Relaxed structures from a DFT study of interstitial C at the coincidence interface of tetragonal MoSi2(110) with Ti(0001)

They can include metastable forms and reference structures, such as a clean host or a free molecule. Learned potentials proposed many of the starting structures, and made any amorphous part.

A periodic cell (CMo24Si48Ti36), relaxed in r2SCAN with the first 21 atoms held:
109
Lattice="9.0347 0 0 4.4959 7.8367 0 -0.3944 -0.2284 22.7739" pbc="T T T"
Ti 10.515 4.364 19.083
Ti 2.944 1.772 19.324
Ti 8.995 6.924 19.324
Ti 9.066 1.795 19.374
Ti 4.445 4.382 19.382
Ti 7.566 4.385 19.374
Ti 12.007 6.927 19.382
Ti 5.987 1.741 19.536
Ti 5.987 6.974 19.546
Si 1.507 1.673 21.552
Si 3.768 3.001 21.553
Si 8.192 3.019 21.574
Mo 10.505 4.358 21.635
Si 3.793 5.704 21.577
Si 8.194 5.726 21.552
Si 10.471 7.027 21.553
Mo 8.253 0.445 21.748
Mo 5.99 4.352 21.748
Mo 3.745 0.443 21.766
Si 5.981 1.738 21.974
Si 6.003 6.984 21.979
Si 9.786 3.945 1.084
Si 12.013 5.234 1.085
Si 3.038 0.037 1.24
Si 7.526 0.014 1.158
Si 5.238 1.311 1.241
Si 9.779 1.332 1.158
Mo 3 2.634 1.161
Mo 7.541 2.645 1.217
Si 5.251 3.941 1.157
Si 7.515 5.239 1.158
Mo 5.225 6.537 1.216
Mo 9.768 6.548 1.16
Mo 8.652 0.674 3.449
Si 1.882 1.996 3.428
Si 4.109 3.285 3.427
Mo 6.381 4.593 3.449
Mo 10.896 4.592 3.429
Si 4.116 5.897 3.438
Si 8.654 5.9 3.424
Si 6.359 7.197 3.449
Si 10.883 7.191 3.424
Mo 4.137 0.676 3.458
Si 6.41 1.993 3.461
Si 8.642 3.285 3.451
Si 3.022 0.035 5.695
Si 7.535 0.037 5.71
Si 0.729 1.331 5.714
Si 5.263 1.333 5.707
Mo 2.998 2.636 5.704
Mo 7.519 2.637 5.722
Si 5.267 3.942 5.715
Si 9.776 3.943 5.697
Si 2.97 5.234 5.684
Si 7.497 5.233 5.709
Mo 5.242 6.552 5.694
Mo 9.764 6.554 5.701
Mo 4.151 0.705 7.94
Mo 10.88 4.571 7.948
Si 4.13 5.91 7.91
Si 6.348 7.197 7.896
Mo 8.65 0.681 7.988
Si 1.873 1.986 8
Si 4.122 3.291 8.003
Mo 6.378 4.595 7.987
Si 8.638 5.895 7.965
Si 10.888 7.216 7.968
Si 6.407 1.996 8.054
Si 8.625 3.28 8.057
Si 2.998 -0.028 9.954
Si 2.988 5.291 10.002
Mo 5.241 6.557 10.14
Mo 9.765 6.559 10.143
Si 7.55 -0.012 10.317
Si 0.766 1.26 10.333
Si 5.227 1.283 10.311
Mo 2.999 2.627 10.268
Mo 7.514 2.64 10.312
Si 5.228 4.01 10.328
Si 9.803 3.987 10.305
Si 7.478 5.298 10.31
Ti 2.991 0.35 12.351
Ti 3.02 4.818 12.424
Ti 6.045 -0.031 12.508
C 2.993 2.554 12.473
Ti 4.992 2.65 12.508
Ti 10.029 2.635 12.51
Ti 6.058 5.298 12.542
Ti 8.956 5.275 12.48
Ti -0.036 -0.04 12.562
Ti 7.514 2.527 12.955
Ti 3.003 2.013 14.571
Ti 12.001 6.882 14.72
Ti 4.68 4.378 14.83
Ti 10.332 4.394 14.758
Ti 6.053 7.029 14.807
Ti 8.934 7.037 14.761
Ti 5.932 1.6 14.927
Ti 9.047 1.587 14.945
Ti 7.493 4.437 14.85
Ti 2.957 0.078 17.05
Ti 1.527 2.593 17.029
Ti 3.016 5.223 17
Ti 6.07 -0.013 17.146
Ti 4.527 2.573 17.139
Ti 8.962 5.282 17.062
Ti 0.023 -0.088 17.165
Ti 7.466 2.648 17.151
Ti 6.045 5.322 17.179

A periodic cell (CMo24Si48Ti36), relaxed in r2SCAN with the first 21 atoms held:
109
Lattice="9.0347 0 0 4.4959 7.8367 0 -0.3944 -0.2284 22.7739" pbc="T T T"
Ti 10.515 4.364 19.083
Ti 2.944 1.772 19.324
Ti 8.995 6.924 19.324
Ti 9.066 1.795 19.374
Ti 4.445 4.382 19.382
Ti 7.566 4.385 19.374
Ti 12.007 6.927 19.382
Ti 5.987 1.741 19.536
Ti 5.987 6.974 19.546
Si 1.507 1.673 21.552
Si 3.768 3.001 21.553
Si 8.192 3.019 21.574
Mo 10.505 4.358 21.635
Si 3.793 5.704 21.577
Si 8.194 5.726 21.552
Si 10.471 7.027 21.553
Mo 8.253 0.445 21.748
Mo 5.99 4.352 21.748
Mo 3.745 0.443 21.766
Si 5.981 1.738 21.974
Si 6.003 6.984 21.979
Si 9.785 3.941 1.085
Si 12.011 5.23 1.085
Si 3.037 0.033 1.242
Si 7.526 0.009 1.159
Si 5.236 1.307 1.242
Si 9.777 1.327 1.16
Mo 2.999 2.63 1.163
Mo 7.541 2.641 1.22
Si 5.25 3.938 1.158
Si 7.514 5.235 1.16
Mo 5.225 6.532 1.217
Mo 9.767 6.544 1.163
Si 1.879 1.988 3.427
Si 4.108 3.277 3.427
Mo 10.895 4.583 3.435
Si 4.116 5.89 3.443
Si 8.653 5.891 3.427
Si 10.88 7.183 3.426
Mo 4.134 0.667 3.463
Mo 8.65 0.665 3.453
Si 6.408 1.984 3.463
Si 8.639 3.277 3.454
Mo 6.379 4.585 3.453
Si 6.356 7.187 3.453
Si 3.014 0.017 5.7
Si 7.532 0.024 5.715
Si 0.723 1.314 5.715
Si 5.259 1.318 5.71
Mo 2.996 2.622 5.707
Mo 7.516 2.625 5.728
Si 5.268 3.933 5.715
Si 9.774 3.933 5.698
Si 2.97 5.225 5.688
Si 7.494 5.221 5.715
Mo 5.24 6.54 5.705
Mo 9.76 6.543 5.707
Mo 4.146 0.672 7.948
Mo 10.878 4.571 7.948
Si 4.138 5.9 7.943
Si 6.336 7.173 7.938
Mo 8.647 0.656 8
Si 1.858 1.973 7.973
Si 4.126 3.272 7.975
Mo 6.372 4.584 8
Si 8.632 5.876 7.973
Si 10.887 7.198 7.975
Si 6.405 1.98 8.057
Si 8.621 3.264 8.06
Si 3.006 0.011 9.984
Si 2.976 5.226 10.011
Mo 2.988 2.623 10.152
Mo 9.759 6.532 10.152
Si 7.52 -0.027 10.327
Si 0.77 1.296 10.337
Si 5.213 1.29 10.292
Mo 7.511 2.62 10.324
Si 5.219 3.946 10.326
Si 9.798 3.945 10.301
Si 7.504 5.269 10.337
Mo 5.246 6.541 10.272
Ti 3.344 5.441 12.423
Ti 7.201 7.675 12.378
Ti 5.933 0.022 12.48
Ti 4.471 2.547 12.48
Ti 1.502 2.679 12.518
Ti 9.066 5.217 12.518
C 5.299 6.573 12.509
Ti 8.768 0.424 12.569
Ti 6.231 4.805 12.568
Ti 7.588 2.666 12.991
Ti 5.77 6.847 14.647
Ti 10.642 4.436 14.673
Ti 2.996 1.663 14.763
Ti 4.582 4.149 14.799
Ti 8.928 7.02 14.763
Ti 11.874 7.16 14.8
Ti 5.911 1.696 14.872
Ti 9.169 1.77 14.95
Ti 7.597 4.485 14.949
Ti 2.899 -0.049 17.05
Ti 1.548 2.676 17.039
Ti 3.071 5.284 16.992
Ti 9.085 5.262 17.038
Ti 0.067 -0.025 17.149
Ti 6.005 5.321 17.149
Ti 5.991 0.055 17.165
Ti 4.527 2.584 17.165
Ti 7.445 2.585 17.153

A periodic cell (CMo24Si48Ti36), relaxed in r2SCAN with the first 21 atoms held:
109
Lattice="9.0347 0 0 4.4959 7.8367 0 -0.3944 -0.2284 22.7739" pbc="T T T"
Ti 10.515 4.364 19.083
Ti 2.944 1.772 19.324
Ti 8.995 6.924 19.324
Ti 9.066 1.795 19.374
Ti 4.445 4.382 19.382
Ti 7.566 4.385 19.374
Ti 12.007 6.927 19.382
Ti 5.987 1.741 19.536
Ti 5.987 6.974 19.546
Si 1.507 1.673 21.552
Si 3.768 3.001 21.553
Si 8.192 3.019 21.574
Mo 10.505 4.358 21.635
Si 3.793 5.704 21.577
Si 8.194 5.726 21.552
Si 10.471 7.027 21.553
Mo 8.253 0.445 21.748
Mo 5.99 4.352 21.748
Mo 3.745 0.443 21.766
Si 5.981 1.738 21.974
Si 6.003 6.984 21.979
Si 9.799 3.93 1.082
Si 2.992 5.22 1.082
Si 3.052 0.021 1.238
Si 7.54 -0.001 1.155
Si 0.758 1.317 1.156
Si 5.251 1.295 1.239
Mo 3.014 2.62 1.157
Mo 7.555 2.631 1.214
Si 5.264 3.927 1.157
Si 7.529 5.225 1.153
Mo 5.239 6.522 1.213
Mo 9.782 6.534 1.155
Mo 8.679 0.646 3.442
Si 1.907 1.966 3.423
Si 4.136 3.256 3.42
Si 8.668 3.256 3.442
Mo 6.407 4.565 3.441
Mo 10.924 4.564 3.423
Si 4.145 5.87 3.437
Si 8.68 5.871 3.418
Si 6.388 7.169 3.445
Si 10.91 7.164 3.416
Mo 4.163 0.647 3.455
Si 6.435 1.962 3.458
Si 3.057 -0.008 5.698
Si 7.577 -0.003 5.703
Si 0.769 1.287 5.717
Si 5.295 1.287 5.712
Mo 3.037 2.59 5.695
Mo 7.556 2.595 5.707
Si 5.304 3.9 5.698
Si 9.813 3.901 5.68
Si 3.011 5.196 5.673
Si 7.536 5.193 5.703
Mo 5.287 6.513 5.688
Mo 9.8 6.517 5.688
Mo 10.928 4.527 7.91
Si 8.686 5.843 7.942
Si 4.195 5.868 7.891
Si 6.41 7.146 7.941
Si 10.953 7.164 7.942
Mo 4.198 0.633 7.966
Mo 8.703 0.629 7.978
Si 1.921 1.928 7.995
Si 6.463 1.941 8.02
Si 4.174 3.231 7.975
Si 8.69 3.224 8.036
Mo 6.426 4.536 7.962
Si 3.071 5.185 9.934
Mo 5.304 6.493 10.148
Mo 9.851 6.476 10.101
Si 7.603 7.723 10.118
Si 5.314 1.351 10.228
Mo 3.034 2.598 10.179
Si 7.505 5.18 10.233
Mo 7.589 2.572 10.268
Si 9.881 3.946 10.321
Si 12.085 7.728 10.336
Si 0.842 1.219 10.397
Si 5.26 3.954 10.363
C 8.659 7.172 11.747
Ti 5.981 0.156 12.434
Ti 2.937 5.28 12.385
Ti 2.568 0.268 12.498
Ti 4.472 2.602 12.514
Ti 8.889 5.181 12.478
Ti 6.013 5.295 12.549
Ti 8.859 0.128 12.628
Ti 10.343 2.696 12.562
Ti 7.411 2.705 12.831
Ti 4.437 4.406 14.737
Ti 10.451 4.449 14.746
Ti 8.864 7.093 14.715
Ti 2.922 1.831 14.823
Ti 11.869 7.018 14.788
Ti 5.903 1.746 14.871
Ti 8.991 1.759 14.875
Ti 7.423 4.451 14.883
Ti 5.881 7.008 14.853
Ti 3.012 5.266 17.026
Ti 8.969 5.334 17.019
Ti 2.929 -0.008 17.104
Ti 5.937 0.044 17.117
Ti 1.44 2.643 17.058
Ti 4.503 2.675 17.141
Ti -0.009 0.012 17.168
Ti 7.451 2.611 17.181
Ti 5.938 5.314 17.166

A periodic cell (CMo24Si48Ti36), relaxed in r2SCAN with the first 21 atoms held:
109
Lattice="9.0347 0 0 4.4959 7.8367 0 -0.3944 -0.2284 22.7739" pbc="T T T"
Ti 10.515 4.364 19.083
Ti 2.944 1.772 19.324
Ti 8.995 6.924 19.324
Ti 9.066 1.795 19.374
Ti 4.445 4.382 19.382
Ti 7.566 4.385 19.374
Ti 12.007 6.927 19.382
Ti 5.987 1.741 19.536
Ti 5.987 6.974 19.546
Si 1.507 1.673 21.552
Si 3.768 3.001 21.553
Si 8.192 3.019 21.574
Mo 10.505 4.358 21.635
Si 3.793 5.704 21.577
Si 8.194 5.726 21.552
Si 10.471 7.027 21.553
Mo 8.253 0.445 21.748
Mo 5.99 4.352 21.748
Mo 3.745 0.443 21.766
Si 5.981 1.738 21.974
Si 6.003 6.984 21.979
Si 9.788 3.93 1.079
Si 12.015 5.22 1.079
Si 3.042 0.022 1.236
Si 7.528 -0.001 1.151
Si 0.745 1.317 1.155
Si 5.239 1.295 1.234
Mo 3.001 2.62 1.157
Mo 7.544 2.631 1.214
Si 5.252 3.927 1.151
Si 7.518 5.225 1.151
Mo 5.227 6.522 1.211
Mo 9.771 6.533 1.157
Mo 8.655 0.645 3.443
Si 1.884 1.966 3.418
Si 6.414 1.963 3.449
Si 4.111 3.256 3.412
Si 8.645 3.256 3.44
Mo 6.385 4.565 3.439
Mo 10.901 4.563 3.423
Si 4.119 5.87 3.429
Si 8.659 5.873 3.414
Si 6.364 7.168 3.438
Si 10.888 7.164 3.415
Mo 4.141 0.648 3.452
Si 3.026 -0.005 5.685
Si 7.539 -0.002 5.709
Si 0.73 1.284 5.708
Si 5.267 1.288 5.695
Mo 3.003 2.592 5.694
Mo 7.521 2.597 5.711
Si 5.268 3.9 5.677
Si 9.783 3.904 5.671
Si 2.975 5.196 5.674
Si 7.503 5.192 5.693
Mo 5.25 6.511 5.683
Mo 9.77 6.516 5.689
Mo 4.153 0.635 7.935
Mo 10.887 4.539 7.922
Si 4.152 5.867 7.889
Si 8.658 5.852 7.92
Si 6.353 7.145 7.891
Mo 8.652 0.627 7.988
Si 1.875 1.95 7.974
Si 6.403 1.929 8.03
Si 4.134 3.236 7.969
Si 8.649 3.209 8.009
Mo 6.386 4.533 7.953
Si 10.894 7.169 7.985
Si 2.914 0.101 9.938
Si 3.019 5.224 9.932
Si 7.609 4.974 10.059
Mo 5.299 6.52 10.134
Mo 3.01 2.616 10.17
Mo 9.731 6.492 10.153
Mo 7.511 2.538 10.255
Si 0.766 1.271 10.386
Si 5.203 1.266 10.364
Si 9.873 3.941 10.383
Si 5.217 3.962 10.375
Si 12.055 7.696 10.395
C 7.489 6.444 11.161
Ti 3.001 5.322 12.37
Ti 3.064 0.194 12.466
Ti 6.08 5.365 12.537
Ti 8.958 5.351 12.519
Ti -0.032 0.159 12.638
Ti 6.082 0.167 12.588
Ti 1.4 2.672 12.606
Ti 4.617 2.68 12.588
Ti 7.522 2.751 12.812
Ti 10.548 4.458 14.736
Ti 3.017 1.804 14.788
Ti 4.506 4.453 14.764
Ti 12.015 6.998 14.804
Ti 6.046 7.071 14.82
Ti 8.988 7.097 14.784
Ti 5.991 1.783 14.899
Ti 9.003 1.787 14.901
Ti 7.49 4.46 14.852
Ti 1.506 2.644 17.045
Ti 3.033 5.287 17.038
Ti 9.005 5.294 17.034
Ti 2.959 0.024 17.116
Ti 4.53 2.66 17.148
Ti 0.041 -0.002 17.164
Ti 6.038 0.072 17.158
Ti 7.474 2.648 17.192
Ti 5.998 5.332 17.154

A periodic cell (CMo24Si48Ti36), relaxed in r2SCAN with the first 21 atoms held:
109
Lattice="9.0347 0 0 4.4959 7.8367 0 -0.3944 -0.2284 22.7739" pbc="T T T"
Ti 10.515 4.364 19.083
Ti 2.944 1.772 19.324
Ti 8.995 6.924 19.324
Ti 9.066 1.795 19.374
Ti 4.445 4.382 19.382
Ti 7.566 4.385 19.374
Ti 12.007 6.927 19.382
Ti 5.987 1.741 19.536
Ti 5.987 6.974 19.546
Si 1.507 1.673 21.552
Si 3.768 3.001 21.553
Si 8.192 3.019 21.574
Mo 10.505 4.358 21.635
Si 3.793 5.704 21.577
Si 8.194 5.726 21.552
Si 10.471 7.027 21.553
Mo 8.253 0.445 21.748
Mo 5.99 4.352 21.748
Mo 3.745 0.443 21.766
Si 5.981 1.738 21.974
Si 6.003 6.984 21.979
Si 0.753 1.333 1.15
Si 9.794 3.946 1.077
Si 7.524 5.241 1.15
Si 12.02 5.236 1.076
Si 3.046 0.038 1.232
Si 7.534 0.014 1.151
Si 5.245 1.311 1.233
Mo 3.009 2.636 1.154
Mo 7.551 2.647 1.209
Si 5.259 3.943 1.151
Mo 5.233 6.537 1.21
Mo 9.777 6.55 1.154
Mo 4.151 0.678 3.446
Mo 8.668 0.677 3.438
Si 1.897 1.998 3.416
Si 6.427 1.996 3.443
Si 4.124 3.288 3.412
Si 8.662 3.29 3.426
Mo 6.397 4.596 3.438
Mo 10.913 4.595 3.416
Si 4.13 5.899 3.426
Si 8.671 5.902 3.416
Si 6.374 7.198 3.435
Si 10.898 7.192 3.412
Si 3.041 0.035 5.674
Si 7.559 0.038 5.695
Si 0.749 1.333 5.701
Si 5.284 1.334 5.67
Mo 3.02 2.642 5.687
Mo 7.548 2.646 5.692
Si 5.291 3.953 5.695
Si 9.8 3.95 5.672
Si 2.991 5.239 5.671
Si 7.522 5.239 5.701
Mo 5.263 6.555 5.676
Mo 9.787 6.557 5.687
Mo 4.184 0.698 7.9
Si 6.474 2.024 7.914
Mo 10.904 4.589 7.928
Si 4.163 5.919 7.896
Si 6.355 7.188 7.868
Mo 8.679 0.685 7.971
Si 1.894 1.992 7.966
Si 4.159 3.293 7.968
Si 8.674 3.298 8.041
Mo 6.41 4.603 7.971
Si 8.662 5.904 7.966
Si 10.918 7.221 7.968
Si 2.973 -0.005 9.905
Si 3.03 5.261 9.945
Si 5.424 1.416 10.045
Mo 5.256 6.551 10.148
Mo 3.055 2.578 10.165
Mo 7.576 2.661 10.24
Mo 9.75 6.619 10.164
Si 7.568 -0.023 10.387
Si 0.795 1.263 10.397
Si 5.244 3.991 10.387
Si 9.912 4.015 10.381
Si 7.485 5.313 10.396
C 4.244 0.732 11.314
Ti 2.819 -0.084 12.447
Ti 2.938 5.209 12.373
Ti 5.9 0.016 12.553
Ti -0.101 0.063 12.646
Ti 4.445 2.526 12.554
Ti 10.366 2.583 12.604
Ti 5.997 5.136 12.645
Ti 8.895 5.123 12.604
Ti 7.419 2.573 12.801
Ti 2.941 1.645 14.79
Ti 4.414 4.326 14.794
Ti 10.53 4.374 14.759
Ti 11.939 6.929 14.794
Ti 5.947 6.952 14.844
Ti 8.881 6.987 14.788
Ti 5.93 1.709 14.879
Ti 8.952 1.722 14.904
Ti 7.444 4.324 14.905
Ti 1.474 2.603 17.046
Ti 3.006 5.248 17.043
Ti 8.984 5.238 17.045
Ti 2.92 -0.035 17.128
Ti 5.993 0.022 17.145
Ti 4.499 2.605 17.145
Ti 0.015 -0.04 17.167
Ti 7.435 2.58 17.205
Ti 5.965 5.286 17.168

A periodic cell (CMo24Si48Ti36), relaxed in r2SCAN with the first 21 atoms held:
109
Lattice="9.0347 0 0 4.4959 7.8367 0 -0.3944 -0.2284 22.7739" pbc="T T T"
Ti 10.515 4.364 19.083
Ti 2.944 1.772 19.324
Ti 8.995 6.924 19.324
Ti 9.066 1.795 19.374
Ti 4.445 4.382 19.382
Ti 7.566 4.385 19.374
Ti 12.007 6.927 19.382
Ti 5.987 1.741 19.536
Ti 5.987 6.974 19.546
Si 1.507 1.673 21.552
Si 3.768 3.001 21.553
Si 8.192 3.019 21.574
Mo 10.505 4.358 21.635
Si 3.793 5.704 21.577
Si 8.194 5.726 21.552
Si 10.471 7.027 21.553
Mo 8.253 0.445 21.748
Mo 5.99 4.352 21.748
Mo 3.745 0.443 21.766
Si 5.981 1.738 21.974
Si 6.003 6.984 21.979
Si 9.768 3.948 1.083
Si 11.995 5.238 1.086
Si 3.021 0.041 1.241
Si 7.508 0.016 1.157
Si 5.22 1.314 1.24
Si 9.761 1.334 1.161
Mo 2.982 2.637 1.159
Mo 7.524 2.648 1.218
Si 5.233 3.944 1.156
Si 7.497 5.241 1.161
Mo 5.208 6.539 1.213
Mo 9.75 6.549 1.16
Mo 8.617 0.678 3.45
Si 1.846 2.001 3.425
Si 4.076 3.291 3.425
Mo 6.346 4.6 3.449
Mo 10.862 4.596 3.429
Si 4.081 5.902 3.436
Si 8.621 5.905 3.427
Si 6.325 7.202 3.448
Si 10.849 7.197 3.429
Mo 4.103 0.682 3.456
Si 6.376 1.999 3.462
Si 8.607 3.29 3.454
Si 2.97 0.038 5.691
Si 7.482 0.045 5.722
Si 5.215 1.339 5.705
Si 9.708 1.338 5.714
Mo 2.947 2.64 5.696
Mo 7.469 2.644 5.723
Si 5.221 3.953 5.712
Si 9.722 3.951 5.694
Si 7.454 5.242 5.716
Si 11.952 5.242 5.689
Mo 5.192 6.562 5.694
Mo 9.715 6.564 5.7
Mo 4.09 0.696 7.925
Mo 10.807 4.592 7.927
Si 4.081 5.931 7.906
Si 6.281 7.206 7.897
Mo 8.57 0.708 8.011
Si 1.784 2.003 7.973
Si 6.337 2.012 8.048
Si 4.06 3.293 7.963
Mo 6.322 4.6 7.989
Si 8.58 5.9 7.995
Si 10.826 7.222 7.988
Si 8.554 3.294 8.096
Si 2.887 0.041 9.931
Si 2.916 5.272 9.94
Mo 2.914 2.642 10.136
Mo 5.198 6.576 10.143
Mo 9.729 6.543 10.177
Si 5.074 1.259 10.284
Si 5.09 4.052 10.279
Si 7.523 -0.048 10.374
Mo 7.307 2.658 10.377
Si 7.438 5.347 10.375
Si 0.684 1.332 10.464
Si 9.755 3.935 10.465
Ti 3.091 -0.09 12.35
Ti 3.054 5.338 12.379
Ti 6.144 0.363 12.506
Ti 4.409 2.622 12.468
Ti 1.786 2.581 12.64
Ti 6.179 4.822 12.575
Ti 9.093 5.36 12.569
Ti 4.626 7.704 12.614
C 6.424 2.612 12.709
Ti 8.373 2.604 12.742
Ti 6.198 1.916 14.76
Ti 7.664 4.343 14.838
Ti 4.397 4.446 14.751
Ti 10.604 4.374 14.757
Ti 6.214 6.853 14.783
Ti 12.012 6.989 14.778
Ti 9.151 7.127 14.78
Ti 3.178 1.628 14.852
Ti 9.23 1.633 14.976
Ti 1.604 2.622 17.045
Ti 9.059 5.286 17.023
Ti 0.119 -0.096 17.136
Ti 2.981 -0.055 17.117
Ti 6.088 0.112 17.12
Ti 4.631 2.615 17.114
Ti 6.055 5.25 17.139
Ti 3.047 5.268 17.052
Ti 7.572 2.612 17.168

A slab (CMo24Si48Ti36, net moment 8.7 μB), relaxed in r2SCAN with the first 21 atoms held:
109
Lattice="9.0347 0 0 4.4959 7.8367 0 0 0 33.43" pbc="T T F"
Ti 10.516 4.363 13.016
Ti 2.945 1.771 13.257
Ti 9.066 1.794 13.306
Ti 4.446 4.381 13.315
Ti 7.566 4.384 13.306
Ti 8.995 6.923 13.257
Ti 12.007 6.926 13.315
Ti 5.987 1.74 13.469
Ti 5.987 6.973 13.479
Si 1.507 1.672 15.484
Si 3.769 3 15.485
Si 8.193 3.018 15.507
Si 3.794 5.703 15.51
Si 8.194 5.725 15.484
Si 10.472 7.026 15.485
Mo 10.506 4.357 15.568
Mo 3.746 0.442 15.699
Mo 8.253 0.444 15.681
Mo 5.991 4.351 15.681
Si 5.982 1.737 15.907
Si 6.004 6.983 15.912
C 11.074 4.067 6.291
Ti 9.263 5.12 6.364
Ti 8.8 0.166 6.543
Ti 7.405 2.693 6.543
Ti 3.291 5.615 6.508
Ti 10.31 2.24 6.65
Ti 3.927 2.962 6.593
Ti 6.185 5.245 6.622
Ti 7.604 7.821 6.552
Ti 5.951 0.051 6.681
Ti 10.773 4.295 8.499
Ti 5.901 1.884 8.699
Ti 7.697 4.349 8.698
Ti 8.979 6.834 8.707
Ti 5.864 7.124 8.653
Ti 3.074 1.638 8.798
Ti 8.783 1.709 8.84
Ti 4.606 4.415 8.782
Ti 11.983 7.038 8.848
Ti 10.493 2.618 10.929
Ti 9.079 5.198 10.966
Ti 12.042 5.245 10.989
Ti 5.98 0.116 11.071
Ti 4.521 2.646 11.093
Ti 7.407 2.615 11.122
Ti 6.058 5.327 11.071
Ti 4.583 7.793 11.12
Ti 7.441 7.77 11.086
Si 9.395 3.713 17.79
Si 11.621 5.003 17.791
Si 4.844 1.078 17.946
Si 9.387 1.099 17.863
Mo 2.608 2.402 17.864
Mo 7.15 2.413 17.922
Si 4.858 3.71 17.863
Si 7.123 5.008 17.863
Mo 4.833 6.304 17.922
Mo 9.376 6.316 17.863
Si 7.14 7.64 17.948
Si 11.629 7.617 17.863
Si 1.489 1.76 20.129
Si 3.72 3.052 20.129
Mo 10.508 4.359 20.134
Si 8.262 5.665 20.129
Si 10.493 6.957 20.129
Mo 3.744 0.44 20.165
Mo 8.261 0.44 20.15
Si 6.014 1.755 20.161
Si 8.255 3.054 20.151
Mo 5.991 4.359 20.15
Si 3.727 5.663 20.151
Si 5.968 6.962 20.161
Si 4.865 1.09 22.416
Si 9.38 1.09 22.405
Mo 2.609 2.399 22.405
Mo 7.128 2.401 22.409
Si 4.87 3.71 22.405
Si 9.393 3.712 22.402
Si 7.112 5.007 22.405
Si 11.624 5.005 22.402
Mo 4.854 6.316 22.41
Mo 9.374 6.318 22.405
Si 7.117 7.627 22.416
Si 11.636 7.627 22.405
Mo 3.743 0.44 24.654
Mo 8.261 0.44 24.653
Si 1.497 1.756 24.689
Si 6.016 1.756 24.692
Si 3.719 3.043 24.689
Si 8.238 3.044 24.69
Mo 5.991 4.358 24.653
Mo 10.508 4.358 24.652
Si 3.744 5.673 24.69
Si 8.263 5.674 24.689
Si 5.966 6.96 24.692
Si 10.485 6.961 24.689
Mo 2.608 2.399 26.846
Mo 7.127 2.4 26.847
Mo 4.856 6.317 26.847
Mo 9.374 6.317 26.846
Si 4.843 1.077 26.925
Si 9.36 1.077 26.923
Si 4.892 3.721 26.923
Si 9.409 3.722 26.924
Si 7.091 4.995 26.923
Si 11.608 4.995 26.923
Si 7.139 7.64 26.925
Si 11.657 7.64 26.923

A slab (Mo24Si48Ti36, net moment 10.1 μB), relaxed in r2SCAN with the first 21 atoms held:
108
Lattice="9.0347 0 0 4.4959 7.8367 0 0 0 33.43" pbc="T T F"
Ti 10.516 4.363 13.016
Ti 2.945 1.771 13.257
Ti 9.066 1.794 13.306
Ti 4.446 4.381 13.315
Ti 7.566 4.384 13.306
Ti 8.995 6.923 13.257
Ti 12.007 6.926 13.315
Ti 5.987 1.74 13.469
Ti 5.987 6.973 13.479
Si 1.507 1.672 15.484
Si 3.769 3 15.485
Si 8.193 3.018 15.507
Si 3.794 5.703 15.51
Si 8.194 5.725 15.484
Si 10.472 7.026 15.485
Mo 10.506 4.357 15.568
Mo 3.746 0.442 15.699
Mo 8.253 0.444 15.681
Mo 5.991 4.351 15.681
Si 5.982 1.737 15.907
Si 6.004 6.983 15.912
Ti 2.999 0.013 6.532
Ti 9.022 0.014 6.52
Ti 4.497 2.626 6.509
Ti 7.511 2.625 6.527
Ti 9 5.242 6.513
Ti 12.031 5.244 6.525
Ti 6.012 0.016 6.582
Ti 10.52 2.611 6.595
Ti 5.998 5.238 6.583
Ti 3.056 1.732 8.698
Ti 8.956 1.716 8.703
Ti 5.991 1.795 8.712
Ti 4.474 4.325 8.695
Ti 7.522 4.338 8.697
Ti 10.507 4.411 8.663
Ti 5.974 7.013 8.719
Ti 8.97 6.964 8.691
Ti 12.045 6.978 8.695
Ti 10.52 2.596 10.965
Ti 8.983 5.246 10.989
Ti 3.026 5.258 11.001
Ti 6.023 0.051 11.076
Ti 4.542 2.614 11.091
Ti 7.478 2.605 11.108
Ti 6.003 5.293 11.088
Ti 4.538 7.821 11.104
Ti 7.439 7.814 11.079
Si 9.394 3.713 17.791
Si 11.621 5.003 17.791
Si 4.844 1.078 17.946
Si 9.387 1.1 17.863
Mo 2.608 2.402 17.864
Mo 7.149 2.413 17.922
Si 4.858 3.71 17.862
Si 7.123 5.008 17.863
Mo 4.833 6.305 17.922
Mo 9.376 6.316 17.864
Si 7.14 7.641 17.948
Si 11.629 7.617 17.863
Si 1.489 1.76 20.13
Si 3.72 3.052 20.129
Mo 10.508 4.359 20.135
Si 8.262 5.665 20.13
Si 10.493 6.957 20.129
Mo 3.743 0.441 20.165
Mo 8.261 0.44 20.151
Si 6.014 1.756 20.161
Si 8.255 3.054 20.151
Mo 5.991 4.359 20.151
Si 3.727 5.663 20.152
Si 5.968 6.962 20.161
Si 4.865 1.09 22.416
Si 9.38 1.09 22.405
Mo 2.608 2.399 22.405
Mo 7.128 2.401 22.41
Si 4.87 3.71 22.405
Si 9.392 3.712 22.402
Si 7.112 5.007 22.405
Si 11.624 5.005 22.402
Mo 4.854 6.316 22.41
Mo 9.373 6.318 22.405
Si 7.117 7.627 22.416
Si 11.636 7.627 22.405
Mo 3.743 0.44 24.655
Mo 8.26 0.44 24.653
Si 1.497 1.756 24.689
Si 6.016 1.757 24.692
Si 3.719 3.043 24.689
Si 8.238 3.044 24.691
Mo 5.991 4.359 24.653
Mo 10.508 4.359 24.652
Si 3.744 5.674 24.69
Si 8.263 5.674 24.689
Si 5.966 6.961 24.692
Si 10.485 6.961 24.689
Mo 2.608 2.4 26.846
Mo 7.126 2.4 26.847
Mo 4.856 6.318 26.847
Mo 9.373 6.318 26.846
Si 4.843 1.077 26.925
Si 9.36 1.077 26.923
Si 4.891 3.722 26.923
Si 9.409 3.722 26.924
Si 7.09 4.996 26.923
Si 11.608 4.995 26.924
Si 7.139 7.64 26.925
Si 11.656 7.64 26.923
